Relaxed surfaces of GaRh2Ni5 (P4/mmm)

Miller indices refer to the conventional cell with roughly a = 2.9 Å, c = 11.2 Å. A slab's termination, or an adsorbate's site, needn't be the most stable one. Unless it was free, the lattice is the bulk crystal's, which may come from another functional.

A (001) slab (2 Ga, 10 Ni and 4 Rh atoms, net moment 10.4 μB), relaxed in r2SCAN with the first 6 atoms held:
16
Lattice="4.1701 0 0 0 4.1701 0 0 0 25.2214" pbc="T T F"
Ni 2.085 0 11.349
Ni 0 2.085 11.349
Ni 0 0 12.611
Ni 2.085 2.085 12.611
Ni 2.085 0 13.872
Ni 0 2.085 13.872
Ga 0 0 7.382
Rh 2.085 0 8.717
Rh 0 2.085 8.717
Ni 2.085 2.085 10.137
Ni 0 0 10.16
Ni 0 0 15.085
Ni 2.085 2.085 15.062
Rh 2.085 0 16.504
Rh 0 2.085 16.504
Ga 2.085 2.085 17.839

A (001) slab with Ga2Rh2 beyond the crystal's formula (4 Ga, 10 Ni and 6 Rh atoms, net moment 9.1 μB), relaxed in r2SCAN:
20
Lattice="2.9487 0 0 0 5.8974 0 0 0 28.2165" pbc="T T F"
Rh 1.474 4.423 7.372
Ga 0 0.009 8.668
Ga 0 2.94 8.668
Rh 1.474 1.474 10.083
Rh 1.474 4.423 10.224
Ni 0 0.04 11.676
Ni 0 2.908 11.676
Ni 1.474 4.423 12.818
Ni 1.474 1.474 12.879
Ni 0 2.982 14.108
Ni 0 5.864 14.108
Ni 1.474 1.474 15.337
Ni 1.474 4.423 15.398
Ni 0 0.04 16.541
Ni 0 2.908 16.541
Rh 1.474 4.423 17.992
Rh 1.474 1.474 18.133
Ga 0 0.009 19.549
Ga 0 2.94 19.549
Rh 1.474 4.423 20.845

A (001) slab with GaRh2 beyond the crystal's formula (2 Ga, 5 Ni and 4 Rh atoms, net moment 5.5 μB), relaxed in r2SCAN:
11
Lattice="2.9487 0 0 0 2.9487 0 0 0 28.2165" pbc="T T F"
Rh 1.474 1.474 7.294
Ga 0 0 8.65
Rh 1.474 1.474 10.193
Ni 0 0 11.682
Ni 1.474 1.474 12.849
Ni 0 0 14.108
Ni 1.474 1.474 15.367
Ni 0 0 16.534
Rh 1.474 1.474 18.023
Ga 0 0 19.566
Rh 1.474 1.474 20.922
